Relaxed structures: amorphous SiO2/HfO2 with an oxide layer of 75% Cs and 25% Ac

Each slab has the added oxide between SiO2 below and HfO2 above. Learned potentials melted, quenched and relaxed it. DFT then relaxed only its middle, for up to 12 steps.

A slab (Ac2Cs6Hf24O102Si24), relaxed in r2SCAN:
158
Lattice="10.5 0 0 0 10.5 0 0 0 30" pbc="T T F"
O 4.412 6.795 5.082
O 7.144 5.593 5.184
O 6.762 8.245 5.222
O 9.366 8.758 5.231
O 7.743 0.365 5.416
O 1.712 7.989 5.413
O 1.966 5.513 5.618
Si 6.051 6.814 5.597
O 9.973 4.476 5.665
Si 2.872 6.86 5.803
Si 7.913 9.271 5.811
O 7.751 3.126 5.961
Si 8.308 4.665 5.987
O 5.55 1.588 6.092
Si 0.274 8.526 6.05
Si 7.18 1.645 6.291
Si 0.908 4.649 6.524
O 0.64 10.018 6.542
O 3.124 0.401 6.643
O 1.903 3.441 7.047
Si 4.538 0.977 7.21
O 5.881 6.712 7.209
O 10.245 7.582 7.25
O 8.402 5.485 7.384
O 3.268 7.054 7.381
Si 1.796 0.036 7.513
O 7.734 9.245 7.46
O 4.245 4.676 7.585
O 7.498 1.3 7.869
O 0.429 5.288 7.957
Si 4.544 6.226 7.967
Si 9.655 6.299 8.035
Si 3.195 3.532 8.059
O 5.365 10.351 8.06
O 4.045 2.17 8.168
O 1.057 1.199 8.407
Si 6.973 10.341 8.418
O 2.264 9.379 8.558
O 2.67 4.009 9.486
O 4.832 6.393 9.534
O 9.271 6.62 9.541
Cs 7.213 3.762 9.58
O 9.482 0.822 9.972
Si 0.573 1.141 9.958
O 7.125 10.197 9.988
Si 2.354 9.239 10.236
O 0.743 2.594 10.65
O 1.69 7.842 10.727
O 3.802 9.523 10.819
O 1.36 10.489 10.764
Si 1.867 3.77 10.876
O 9.108 8.872 10.87
Si 8.532 10.371 10.894
Si 9.172 7.267 11.047
Si 4.639 6.082 11.114
O 5.201 4.571 11.438
O 1.057 5.058 11.365
O 7.848 6.516 11.633
O 3.183 6.123 11.701
O 2.965 3.164 11.884
Si 1.491 6.632 11.92
O 5.42 7.198 12.019
O 10.314 6.962 12.095
O 8.076 0.555 12.226
Ac 5.538 10.131 12.366
O 5.299 2.1 12.502
Si 4.476 3.47 12.506
Cs 8.512 3.455 12.944
Si 6.883 7.062 12.868
O 7.241 8.57 13.208
O 1.789 6.86 13.522
O 4.234 4.138 13.938
Cs 2.375 1.238 13.985
O 6.597 6.042 14.043
O 4.187 9.175 14.329
Ac 3.932 6.475 14.355
Cs 9.677 9.759 14.374
O 9.753 2.854 15.274
Cs 10.189 5.984 15.521
Si 4.434 9.264 15.922
O 6.047 9.014 16.085
Cs 6.399 3.896 16.254
O 4.048 0.156 16.609
O 1.362 0.93 16.579
O 3.627 8.007 16.648
Hf 0.247 2.531 16.844
O 8.111 0.114 16.891
O 1.583 3.999 16.863
Si 7.319 9.209 17.03
O 8.257 7.9 17.071
Hf 2.82 0.784 18.059
O 3.879 2.589 18.262
O 3.807 5.721 18.415
O 1.317 6.173 18.439
O 6.528 2.257 18.526
O 9.377 2.397 18.471
O 6.393 5.934 18.478
Hf 2.819 7.529 18.509
O 1.858 9.412 18.57
O 6.833 9.37 18.613
Hf 2.542 4.137 18.663
Hf 7.91 0.946 18.767
O 1.481 2.245 18.755
Hf 7.909 7.075 18.935
O 9.063 5.497 19.147
O 4.236 0.386 19.66
O 4.269 7.84 19.838
O 9.604 7.932 19.832
O 9.514 0.359 19.953
Hf 5.218 2.447 19.988
Hf 5.234 5.703 20.042
Hf 0.13 2.147 20.13
Hf 0.17 6.072 20.059
Hf 0.469 9.388 20.109
Hf 5.483 9.418 20.176
O 3.941 4.068 20.309
O 1.083 4.167 20.376
O 6.72 0.652 20.573
O 6.461 4.104 20.605
O 1.575 7.647 20.572
O 6.738 7.569 20.593
O 1.44 0.647 20.652
O 0.237 2.381 22.208
O 5.483 2.383 22.232
O 0.235 5.88 22.208
O 5.482 5.882 22.231
O 0.235 9.381 22.208
O 5.482 9.382 22.232
O 2.765 2.375 22.418
O 8.01 2.384 22.416
O 2.764 5.877 22.415
O 8.009 5.881 22.416
O 2.764 9.377 22.418
O 8.007 9.383 22.418
Hf 1.65 0.626 22.696
Hf 6.894 0.633 22.713
Hf 1.65 4.126 22.693
Hf 6.894 4.132 22.714
Hf 1.649 7.627 22.694
Hf 6.894 7.631 22.714
Hf 4.23 2.376 23.815
Hf 9.487 2.381 23.796
Hf 4.229 5.876 23.813
Hf 9.487 5.88 23.796
Hf 4.23 9.376 23.815
Hf 9.486 9.38 23.796
O 0.277 0.631 24.164
O 3.081 0.626 24.236
O 5.525 0.63 24.188
O 8.339 0.634 24.231
O 0.28 4.128 24.164
O 3.082 4.126 24.231
O 5.525 4.13 24.189
O 8.34 4.133 24.232
O 0.279 7.631 24.163
O 3.082 7.625 24.232
O 5.525 7.627 24.189
O 8.34 7.631 24.23

A slab (Ac2Cs6Hf24O102Si24), relaxed in r2SCAN:
158
Lattice="10.5 0 0 0 10.5 0 0 0 30" pbc="T T F"
O 4.008 6.889 5.107
O 0.987 2.714 5.245
O 1.86 5.415 5.233
O 1.375 8.033 5.291
O 0.278 0.039 5.437
O 5.607 4.732 5.477
O 6.736 7.254 5.492
O 9.162 8.438 5.645
Si 2.464 6.873 5.704
O 5.872 1.86 5.828
Si 5.41 6.345 5.801
Si 0.933 4.253 5.867
Si 0.179 8.973 5.944
O 9.908 4.815 5.972
Si 1.073 1.298 6.097
O 6.916 9.828 6.09
O 2.594 0.757 6.318
Si 6.163 3.413 6.294
O 7.766 3.491 6.313
Si 7.649 8.38 6.283
Si 6.219 0.589 6.825
Si 8.824 4.387 7.113
O 2.664 7.051 7.324
O 1.383 4.031 7.396
O 5.21 6.527 7.4
O 4.829 0.07 7.521
O 0.377 8.959 7.542
O 0.527 1.597 7.626
Si 3.307 0.58 7.773
O 5.564 3.476 7.795
O 8.032 5.595 7.792
O 7.292 1.156 7.937
O 7.77 8.082 7.893
Si 3.836 6.4 8.251
O 3.392 2.081 8.395
Si 0.557 3.048 8.375
O 9.531 3.603 8.353
O 3.46 4.846 8.373
Si 4.21 3.451 8.659
O 2.446 10.055 8.735
Si 7.88 6.789 8.853
Si 1.093 9.203 8.997
Si 7.648 0.714 9.458
O 1.23 7.664 9.606
O 8.716 10.025 9.61
O 9.24 6.712 9.704
O 4.066 7.144 9.657
O 1.169 3.214 9.853
O 6.66 6.639 9.934
O 6.287 0.1 10.134
O 4.567 3.457 10.223
O 0.47 10.007 10.241
O 8.281 1.99 10.301
Si 0.069 7.042 10.549
Si 5.269 6.976 10.734
Si 9.473 9.721 11.087
O 0.596 5.613 11.19
Si 1.01 4.025 11.252
O 5.467 8.396 11.533
O 10.08 8.174 11.624
Si 6.397 9.793 11.565
Si 4.245 4.093 11.664
O 4.817 5.665 11.663
Si 8.999 2.061 11.778
O 7.917 9.353 11.848
O 2.559 3.999 11.909
O 9.695 0.615 12.048
O 10.233 3.214 11.964
O 5.823 0.455 12.581
O 5.088 3.115 12.653
Cs 2.51 0.561 12.763
O 7.745 2.4 12.788
Cs 7.873 6.329 13.088
Si 6.181 1.955 13.214
Cs 1.705 7.304 14.193
O 6.022 1.881 14.773
O 7.2 7.812 15.054
O 4.092 6.86 15.328
O 2.903 0.635 15.62
O 3.961 3.417 16.114
Hf 5.667 7.833 16.139
Hf 4.666 1.521 16.348
Cs 0.841 3.092 16.326
Cs 8.622 10.272 16.341
O 5.254 9.884 16.389
Cs 7.72 3.908 16.586
O 1.179 8.551 16.586
Hf 3.785 5.318 16.675
O 1.809 5.751 16.875
O 5.777 5.906 17.042
Hf 2.241 10.124 17.224
O 0.69 0.681 17.731
O 6.078 1.418 17.826
Hf 0.481 7.132 17.91
O 3.647 1.036 18.139
O 6.069 8.091 18.158
O 9.438 8.342 18.344
O 3.575 8.936 18.327
O 9.919 5.441 18.38
O 8.997 1.927 18.543
Hf 5.448 9.994 18.519
O 3.961 5.221 18.644
Hf 5.752 6.254 19.13
O 7.017 4.566 19.322
Hf 0.058 1.335 19.523
O 1.664 7.351 19.46
O 1.674 2.64 19.625
O 7.138 10.049 19.61
Ac 7.158 2.107 20.047
Hf 3.281 1.549 20.107
Ac 2.143 4.976 20.115
Hf 8.788 5.29 20.063
O 7.383 6.943 20.142
Hf 8.537 8.652 20.078
O 1.891 10.418 20.067
Hf 2.947 8.686 20.208
O 4.523 10.344 20.5
O 4.455 3.091 20.617
O 9.659 3.476 20.642
O 4.386 7.062 20.558
O 9.691 10.359 20.626
O 9.84 6.913 20.712
O 3.208 1.621 22.283
O 8.459 1.624 22.272
O 3.208 5.12 22.283
O 8.462 5.126 22.269
O 3.204 8.628 22.284
O 8.458 8.635 22.269
O 0.49 1.625 22.474
O 5.736 1.622 22.477
O 0.491 5.122 22.471
O 5.736 5.125 22.469
O 0.488 8.627 22.476
O 5.734 8.625 22.47
Hf 4.623 3.373 22.763
Hf 9.876 3.373 22.754
Hf 4.622 6.874 22.764
Hf 9.877 6.874 22.752
Hf 4.62 10.374 22.766
Hf 9.874 10.377 22.757
Hf 1.96 1.622 23.869
Hf 7.214 1.623 23.86
Hf 1.959 5.12 23.867
Hf 7.213 5.125 23.854
Hf 1.958 8.624 23.87
Hf 7.211 8.625 23.855
O 3.256 3.37 24.239
O 8.507 3.376 24.225
O 3.257 6.872 24.239
O 8.509 6.877 24.222
O 3.256 10.373 24.245
O 8.508 10.377 24.232
O 0.812 3.374 24.29
O 6.067 3.378 24.285
O 0.815 6.871 24.285
O 6.068 6.876 24.283
O 0.812 10.375 24.29
O 6.066 10.372 24.288

A slab (Ac2Cs6Hf24O102Si24), relaxed in r2SCAN:
158
Lattice="10.5 0 0 0 10.5 0 0 0 30" pbc="T T F"
O 7.545 0.778 5.077
O 10.329 0.141 5.193
O 1.851 8.677 5.305
O 4.796 1.503 5.421
O 2.401 5.958 5.523
O 2.276 0.732 5.571
O 6.737 3.185 5.589
Si 8.825 0.057 5.805
Si 6.364 1.635 5.834
O 4.416 7.71 5.806
O 8.548 8.969 5.8
Si 1.202 10.078 5.898
O 6.147 5.694 6.001
Si 2.773 7.508 5.958
O 2.776 3.269 6.081
Si 3.366 1.736 6.188
O 0.393 4.509 6.537
Si 2.027 4.667 6.49
Si 6.69 4.343 6.701
O 9.346 6.672 6.741
Si 5.548 6.995 6.762
Si 8.456 7.984 7.066
O 8.212 4.478 7.244
O 8.913 0.657 7.337
O 6.854 7.806 7.274
O 6.475 1.238 7.416
Si 9.656 5.201 7.352
O 0.888 9.844 7.489
O 2.497 7.604 7.558
O 3.584 1.217 7.703
O 5.593 3.934 7.843
O 2.55 5.073 7.979
O 4.798 6.534 8.123
Si 7.773 1.135 8.399
O 9.142 8.653 8.37
Si 3.217 6.475 8.469
Si 0.05 9.358 8.791
O 10.115 5.268 8.9
O 7.608 2.603 9.052
Si 3.965 1.018 9.239
Si 5.838 3.406 9.415
O 7.556 0.146 9.693
O 5.234 1.882 9.717
O 0.856 8.243 9.668
O 4.347 9.996 9.797
O 10.317 0.063 9.855
O 2.587 1.357 10.043
O 4.2 4.056 10.038
O 3.089 6.829 9.996
Si 10.447 4.893 10.445
O 6.679 4.386 10.465
Cs 7.227 7.274 10.553
O 1.5 4.447 10.675
O 9.321 3.908 11.046
Si 7.358 0.69 11.239
Si 3.078 4.173 11.166
O 10.278 6.368 11.19
Si 0.607 7.755 11.192
Si 4.617 9.789 11.399
Si 10.229 10.493 11.49
Si 7.727 3.77 11.61
Si 3.328 7.005 11.562
Si 2.463 1.346 11.658
O 7.156 2.209 11.712
O 4.462 8.179 11.796
O 6.137 10.219 11.798
O 10.287 8.92 11.942
O 8.762 0.369 11.999
O 0.958 0.882 12.079
O 2.896 2.839 12.138
O 3.522 5.498 12.127
O 1.936 7.608 12.112
O 3.527 0.203 12.209
O 7.63 4.464 13.013
Cs 10.194 5.953 14.216
Cs 5.918 6.67 14.666
Ac 7.382 2.721 15.479
O 9.433 1.185 15.6
Cs 3.641 0.077 15.831
O 9.871 4.083 16.127
O 7.116 4.86 16.424
O 6.414 8.631 16.499
O 6.636 0.876 16.685
O 9.303 7.072 16.717
Hf 10.351 2.269 16.916
O 5.245 2.993 16.961
Ac 8.467 9.633 16.972
O 1.77 1.82 17.228
O 4.904 6.548 17.419
Hf 8.867 5.35 17.496
Cs 2.033 6.56 17.751
Hf 5.582 4.713 17.95
O 8.687 2.703 18.003
Hf 5.72 8.162 18.273
O 10.254 0.484 18.38
Hf 5.633 1.497 18.383
O 4.917 10.074 18.498
O 3.753 4.663 18.866
O 10.301 5.135 18.882
O 7.27 5.524 18.914
O 2.466 9.622 18.891
Hf 1.784 0.998 19.111
O 7.559 8.533 19.069
O 7.288 0.679 19.254
O 6.001 3.243 19.536
O 3.661 1.841 19.562
Hf 9.072 1.526 19.729
O 0.53 2.445 19.917
Cs 0.022 8.162 20.339
O 5.211 8.344 20.353
Hf 3.81 9.849 20.482
Hf 3.794 3.861 20.583
Hf 0.053 4.274 20.655
Hf 7.242 4.512 20.706
Hf 7.01 9.661 20.677
O 8.701 3.106 20.827
O 1.984 4.861 21.017
O 8.829 0.043 21.129
O 2.064 0.241 21.133
O 5.453 0.353 21.163
O 5.338 5.116 21.179
O 8.949 5.57 21.205
O 0.164 4.153 22.811
O 3.665 4.153 22.808
O 7.167 4.155 22.806
O 0.157 9.404 22.803
O 3.666 9.403 22.803
O 7.176 9.405 22.803
O 0.164 1.432 22.998
O 3.665 1.428 22.999
O 7.167 1.431 22.995
O 0.163 6.679 22.999
O 3.664 6.678 23
O 7.165 6.681 22.995
Hf 1.912 0.317 23.287
Hf 5.418 0.316 23.285
Hf 8.915 0.312 23.288
Hf 1.912 5.564 23.293
Hf 5.415 5.565 23.29
Hf 8.913 5.562 23.291
Hf 0.164 2.897 24.393
Hf 3.666 2.9 24.39
Hf 7.167 2.898 24.388
Hf 0.162 8.151 24.387
Hf 3.665 8.15 24.387
Hf 7.167 8.15 24.386
O 8.915 1.747 24.816
O 1.914 1.751 24.814
O 5.416 1.751 24.813
O 1.915 4.193 24.766
O 5.417 4.192 24.761
O 8.911 4.19 24.765
O 1.913 7.004 24.815
O 5.415 7.003 24.814
O 8.912 6.999 24.815
O 1.911 9.444 24.755
O 5.417 9.443 24.755
O 8.915 9.442 24.766

A slab (Ac2Cs6Hf24O102Si24), relaxed in r2SCAN:
158
Lattice="10.5 0 0 0 10.5 0 0 0 30" pbc="T T F"
O 3.939 5.173 5.113
O 6.318 6.711 5.09
O 1.421 1.264 5.344
O 8.316 8.392 5.269
O 9.181 1.003 5.41
O 1.202 4.577 5.409
O 3.978 0.631 5.545
O 0.269 9.429 5.545
O 8.992 4.563 5.607
O 10.44 6.802 5.616
O 5.67 9.144 5.577
O 6.534 1.057 5.769
Si 5.37 5.598 5.782
Si 0.126 0.5 5.928
O 6.305 4.277 5.938
Si 6.825 8.054 5.851
Si 2.709 4.539 6.001
Si 9.786 8.22 5.975
Si 10.389 5.257 6.089
Si 5.329 0.082 6.219
Si 2.78 1.459 6.213
O 3.137 3.019 6.298
Si 7.97 1.132 6.492
Si 7.769 4.099 6.597
O 8.038 2.604 7.127
O 4.993 6.322 7.183
O 2.613 5.385 7.385
O 0.086 0.824 7.54
O 7.034 8.044 7.48
O 9.595 8.329 7.59
O 8.042 10.459 7.604
O 2.591 0.856 7.714
O 10.423 5.112 7.724
O 5.168 0.045 7.842
O 7.86 4.992 7.946
Si 3.793 6.082 8.226
Si 8.206 8.943 8.169
Si 1.27 0.757 8.641
Si 9.235 4.966 8.816
O 3.304 7.429 8.936
O 4.406 5.055 9.311
Si 5.163 0.224 9.464
O 9.38 3.547 9.526
O 1.34 9.937 9.561
O 0.959 1.978 9.677
O 8.284 8.759 9.742
O 6.717 0.308 9.85
O 9.241 6.031 10.033
O 4.518 1.556 10.182
O 4.555 9.366 10.183
Si 10.116 2.465 10.447
Si 3.71 8.003 10.396
O 9.024 1.294 10.619
O 6.762 5.605 10.649
Si 5.188 5.341 10.693
Si 7.561 0.845 11.118
O 4.512 6.784 11.2
Si 1.295 9.536 11.16
Si 8.207 5.926 11.307
O 2.371 8.258 11.259
Si 8.72 8.783 11.289
O 10.32 8.851 11.433
O 4.898 3.988 11.533
Si 4.992 2.321 11.61
O 6.584 1.937 11.772
O 10.484 3.091 11.888
O 8.203 7.406 11.982
O 7.91 10.006 12.008
O 1.672 0.098 12.234
O 8.589 4.826 12.386
Cs 2.039 5.184 12.459
O 4.162 1.914 12.872
Si 9.474 3.645 13.14
Cs 5.231 9.474 13.61
O 8.569 2.457 13.692
O 10.488 4.298 14.171
Ac 2.151 1.464 14.329
Cs 0.345 8.31 14.392
O 0.073 0.544 14.862
O 7.208 0.327 15.243
Hf 8.948 1.342 15.421
O 2.132 3.486 15.689
Cs 5.495 2.722 15.87
O 8.301 8.042 15.931
O 3.298 0.172 15.985
Hf 0.408 4.167 16.336
O 0.138 6.127 16.298
O 9.297 3.02 16.392
O 5.402 8.781 16.417
Cs 3.628 6.03 16.613
Hf 7.218 9.526 16.757
O 8.877 0.306 17.295
Hf 9.271 7.094 17.366
Hf 4.153 9.897 17.538
O 5.939 0.252 18.094
O 4.822 4.12 18.409
O 0.586 4.201 18.368
O 3.761 8.125 18.45
O 8.224 5.905 18.466
O 0.081 8.126 18.517
O 8.017 8.622 18.575
Cs 7.999 3.191 18.961
O 0.742 0.442 19.094
Hf 9.367 10.141 19.134
O 3.729 0.469 19.371
O 7.82 0.475 20.035
Hf 5.847 0.501 20.151
Hf 4.32 4.025 20.167
O 2.366 6.185 20.169
O 2.574 2.941 20.265
Hf 0.876 4.108 20.272
Hf 0.816 7.632 20.303
Hf 3.819 7.678 20.311
Hf 2.042 0.784 20.395
Ac 7.646 7.088 20.395
O 2.306 9.027 20.652
O 5.264 2.359 20.811
O 10.207 5.913 20.829
O 5.042 5.968 20.785
O 5.258 9.155 20.823
O 10.444 2.501 20.864
O 9.929 9.047 20.876
O 1.142 0.588 22.503
O 6.392 0.588 22.505
O 1.142 4.097 22.5
O 6.393 4.093 22.504
O 1.144 7.595 22.502
O 6.393 7.594 22.504
O 3.865 0.598 22.698
O 9.114 0.599 22.698
O 3.865 4.097 22.699
O 9.114 4.097 22.697
O 3.865 7.596 22.697
O 9.116 7.596 22.698
Hf 4.979 2.348 22.991
Hf 10.228 2.349 22.987
Hf 4.98 5.848 22.988
Hf 10.23 5.847 22.985
Hf 4.981 9.347 22.987
Hf 10.231 9.347 22.985
Hf 2.394 0.594 24.087
Hf 7.645 0.595 24.089
Hf 2.394 4.096 24.087
Hf 7.645 4.096 24.089
Hf 2.394 7.595 24.087
Hf 7.646 7.595 24.088
O 1.102 2.348 24.456
O 3.542 2.346 24.515
O 6.352 2.346 24.462
O 8.793 2.348 24.514
O 1.101 5.848 24.459
O 3.542 5.846 24.512
O 8.794 5.845 24.513
O 6.352 5.85 24.46
O 1.101 9.347 24.459
O 3.542 9.346 24.511
O 6.352 9.348 24.46
O 8.793 9.346 24.511

A slab (Ac2Cs6Hf24O102Si24), relaxed in r2SCAN:
158
Lattice="10.5 0 0 0 10.5 0 0 0 31" pbc="T T F"
O 1.486 5.811 5.485
O 2.027 2.975 5.741
O 1.448 0.438 5.779
O 0.643 8.482 5.841
O 9.312 0.175 6.16
O 3.98 1.221 6.156
O 10.128 4.132 6.238
Si 1.259 4.335 6.198
O 6.756 0.891 6.322
Si 1.515 7.2 6.394
O 5.111 9.277 6.403
Si 0.287 9.986 6.401
Si 2.407 1.551 6.475
O 3.102 7.544 6.608
Si 5.26 0.381 6.727
Si 8.188 0.898 7.134
Si 4.492 8.036 7.286
O 7.865 5.227 7.415
O 8.543 2.497 7.461
Si 9.067 4.085 7.493
O 5.612 6.841 7.481
O 1.867 4.511 7.701
O 0.76 6.857 7.8
O 0.387 9.993 8.024
O 2.063 1.444 8.105
O 5.217 0.581 8.328
Si 6.961 6.324 8.28
O 8.077 10.421 8.479
Si 0.943 5.465 8.621
O 10.018 4.666 8.744
O 7.754 7.709 8.713
O 4.125 8.691 8.743
Si 0.948 0.635 9.025
Si 4.861 9.972 9.436
O 10.149 1.541 9.501
Si 7.754 9.168 9.47
O 6.631 5.513 9.682
O 8.3 3.486 9.869
Cs 3.94 3.905 9.991
O 1.646 5.843 10.009
O 6.253 9.39 10.044
O 1.526 10.472 10.343
O 3.995 0.006 10.614
Si 9.092 2.212 10.623
Si 7.588 4.643 10.727
O 8.789 9.126 10.716
O 7.582 1.453 11.014
O 8.537 5.644 11.525
Si 1.914 6.478 11.539
O 1.887 8.149 11.521
O 6.6 3.831 11.787
Si 1.561 9.706 11.762
O 9.824 2.599 11.932
O 4.912 1.875 11.974
Si 6.56 2.208 12.047
O 3.267 5.946 12.124
Si 4.237 0.379 12.153
Si 9.141 9.129 12.312
O 0.598 5.987 12.362
O 0.112 9.843 12.497
O 2.709 0.03 12.687
Si 9.53 6.035 12.806
O 9.195 7.652 12.929
O 5.369 10.044 12.934
O 8.013 9.873 13.185
O 6.884 1.684 13.55
Cs 5.921 6.713 13.59
Si 6.695 0.061 13.837
O 9.229 5.279 14.143
Cs 0.496 2.454 14.33
Cs 2.421 6.364 15.209
O 6.364 10.228 15.318
Cs 7.722 3.472 16.037
O 4.845 4.894 16.26
Cs 9.456 7.053 16.683
O 4.901 7.574 16.837
O 9.589 0.783 17.002
O 3.436 1.838 17.016
Si 5.372 6.1 17.283
Ac 4.95 10.162 17.282
O 2.183 4.734 17.505
O 6.963 5.868 17.581
O 7.697 9.185 17.638
Si 8.3 0.218 17.73
O 6.975 1.196 17.722
Hf 3.891 3.66 17.686
Ac 1.218 1.57 18.508
O 4.849 5.46 18.729
O 5.28 2.866 19.109
O 0.09 3.734 19.084
O 3.089 10.112 19.244
O 0.489 6.959 19.329
O 0.394 9.927 19.288
O 8.432 0.189 19.428
O 2.823 3.374 19.478
O 7.88 3.501 19.532
Hf 1.606 5.117 19.495
O 2.909 6.904 19.508
O 8.369 6.908 19.468
Hf 7.326 8.66 19.627
Hf 6.932 5.354 19.674
O 5.819 10.146 19.714
Hf 6.865 1.711 19.834
Hf 1.745 8.55 19.909
O 5.933 7.385 20.175
O 0.202 1.702 20.795
Hf 9.556 3.444 20.844
Hf 4.256 6.609 20.939
Hf 4.179 0.02 20.972
Hf 4.236 3.278 20.951
Hf 9.734 6.829 20.994
Hf 9.814 10.439 20.998
O 5.527 4.921 21.108
O 0.297 5.114 21.173
O 5.503 1.637 21.305
O 2.994 1.56 21.419
O 8.241 1.665 21.43
O 2.959 5.046 21.375
O 8.259 5.235 21.391
O 0.431 8.59 21.43
O 3.278 8.622 21.419
O 8.316 8.775 21.354
O 4.188 3.376 23.083
O 9.432 3.38 23.077
O 4.188 6.868 23.088
O 9.435 6.877 23.078
O 4.184 10.373 23.085
O 9.43 10.383 23.073
O 1.657 3.368 23.271
O 6.905 3.385 23.282
O 1.661 6.867 23.276
O 6.906 6.88 23.28
O 1.657 10.368 23.269
O 6.903 10.383 23.277
Hf 2.773 1.62 23.563
Hf 8.019 1.632 23.562
Hf 2.775 5.116 23.566
Hf 8.021 5.132 23.566
Hf 2.773 8.619 23.568
Hf 8.018 8.632 23.56
Hf 0.185 3.368 24.661
Hf 5.434 3.378 24.673
Hf 0.186 6.869 24.662
Hf 5.436 6.875 24.675
Hf 0.183 10.371 24.657
Hf 5.435 10.378 24.671
O 4.14 1.628 25.04
O 9.391 1.628 25.033
O 4.138 5.12 25.048
O 9.389 5.126 25.039
O 4.137 8.625 25.047
O 9.388 8.632 25.031
O 1.333 1.617 25.084
O 6.583 1.629 25.093
O 1.33 5.115 25.085
O 6.583 5.132 25.099
O 1.328 8.618 25.085
O 6.58 8.629 25.09

A slab (Ac2Cs6Hf24O102Si24), relaxed in r2SCAN:
158
Lattice="10.5 0 0 0 10.5 0 0 0 31" pbc="T T F"
O 3.78 10.468 5.489
O 1.109 0.936 5.568
O 6.567 9.819 5.748
O 9.047 0.356 5.779
O 8.426 7.992 5.906
Si 2.573 0.771 6.249
Si 8.095 9.594 6.28
Si 10.237 1.318 6.403
O 10.096 2.97 6.413
O 6.473 6.124 6.405
Si 5.128 10.182 6.413
O 3.135 2.263 6.587
O 8.878 5.301 6.652
Si 7.968 6.648 6.762
O 5.051 3.951 6.932
O 5.435 1.147 7.095
O 4.681 8.892 7.298
Si 4.541 2.48 7.383
Si 9.962 4.317 7.375
Si 5.628 5.337 7.556
O 0.673 5.413 7.655
O 2.347 10.496 7.684
O 8.275 9.634 7.893
O 10.433 0.871 7.958
O 2.32 7.533 8.073
O 4.578 6.407 8.163
O 7.896 7.128 8.331
Si 3.906 7.888 8.312
Si 0.96 6.769 8.549
O 10.276 7.886 8.536
Si 1.273 0.52 8.789
O 9.624 3.639 8.822
O 6.603 4.826 8.754
Si 8.754 8.41 8.845
O 4.354 2.448 8.99
O 1.835 1.783 9.575
O 2.514 4.213 9.634
O 4.048 8.535 9.772
Si 3.067 2.727 9.911
O 0.951 9.928 9.913
O 1.259 6.413 10.116
O 8.573 8.91 10.333
Si 6.649 5.133 10.382
Si 9.459 3.694 10.466
Cs 6.422 0.973 10.649
O 8.078 4.472 10.815
Si 1.707 5.025 10.804
O 6.602 6.652 10.925
O 5.347 4.38 11.004
O 9.311 2.231 11.161
O 0.286 4.319 11.155
O 3.615 2.53 11.421
Si 3.909 8.544 11.406
Si 1.225 9.904 11.518
O 2.825 9.778 11.746
O 5.48 8.86 11.865
Si 9.025 9.019 11.897
O 2.769 4.87 12.043
Si 4.168 3.951 12.054
O 0.141 8.772 12.061
O 0.763 0.79 12.232
O 3.334 7.316 12.165
O 8.748 0.049 12.341
Si 6.447 7.559 12.316
Si 9.74 1.352 12.494
O 7.997 8.065 12.664
O 4.788 3.885 13.489
O 5.87 6.845 13.578
O 9.547 1.967 13.919
Ac 3.606 6.326 14.417
Cs 2.698 0.543 14.864
O 2.76 3.86 14.978
Si 4.384 3.55 15.175
O 10.411 4.039 15.16
O 4.798 2.076 15.458
Si 9.739 2.587 15.513
Cs 7.779 5.575 15.528
O 4.942 4.905 15.825
O 1.833 6.371 16.07
O 0.414 1.64 16.218
O 8.383 2.617 16.31
Hf 1.404 4.5 16.407
Cs 0.133 8.854 16.676
Cs 6.418 0.539 17.065
O 8.486 7.425 17.595
O 2.676 3.414 17.736
O 0.159 3.809 17.865
O 2.301 0.35 18.18
Hf 1.125 2.01 18.154
Cs 3.356 7.209 18.572
Ac 8.604 3.884 19.257
O 5.03 5.069 19.409
O 10.097 1.602 19.52
Hf 8.698 7.431 19.458
O 7.388 1.695 19.576
O 4.681 1.959 19.631
Hf 3.591 3.764 19.621
O 10.101 5.928 19.562
O 9.938 9.185 19.636
O 4.592 9.437 19.601
Hf 3.356 0.437 19.931
O 7.338 8.967 19.985
O 2.095 2.295 20.07
O 7.425 6.062 20.147
Hf 8.461 0.169 20.243
O 2.24 4.939 20.368
O 1.79 7.493 20.987
O 1.803 0.083 21.208
Hf 6.026 2.054 21.237
Hf 5.883 5.405 21.192
Hf 0.684 5.756 21.191
Hf 5.73 9.161 21.226
Hf 0.596 1.908 21.313
O 7.108 3.72 21.309
Hf 0.598 8.945 21.31
O 10.209 3.753 21.535
O 7.079 0.308 21.688
O 4.531 3.713 21.67
O 5.043 7.292 21.655
O 4.529 0.346 21.759
O 9.786 0.343 21.783
O 9.764 7.383 21.771
O 0.526 2.05 23.388
O 5.779 2.05 23.394
O 0.529 5.546 23.386
O 5.778 5.551 23.394
O 0.528 9.047 23.388
O 5.781 9.047 23.392
O 3.253 2.052 23.59
O 8.499 2.051 23.582
O 3.251 5.553 23.588
O 8.501 5.553 23.581
O 3.251 9.054 23.59
O 8.503 9.051 23.582
Hf 4.367 0.302 23.881
Hf 9.616 0.302 23.87
Hf 4.367 3.804 23.879
Hf 9.616 3.801 23.868
Hf 4.365 7.304 23.88
Hf 9.617 7.302 23.869
Hf 7.033 2.049 24.976
Hf 1.78 2.051 24.974
Hf 1.779 5.549 24.974
Hf 7.034 5.552 24.975
Hf 7.035 9.048 24.976
Hf 1.778 9.05 24.976
O 0.487 0.301 25.343
O 0.486 3.802 25.342
O 0.485 7.301 25.343
O 2.927 0.302 25.405
O 5.741 0.3 25.351
O 8.182 0.3 25.397
O 2.928 3.802 25.402
O 5.739 3.804 25.351
O 8.18 3.802 25.394
O 2.925 7.302 25.403
O 5.739 7.306 25.35
O 8.182 7.3 25.399
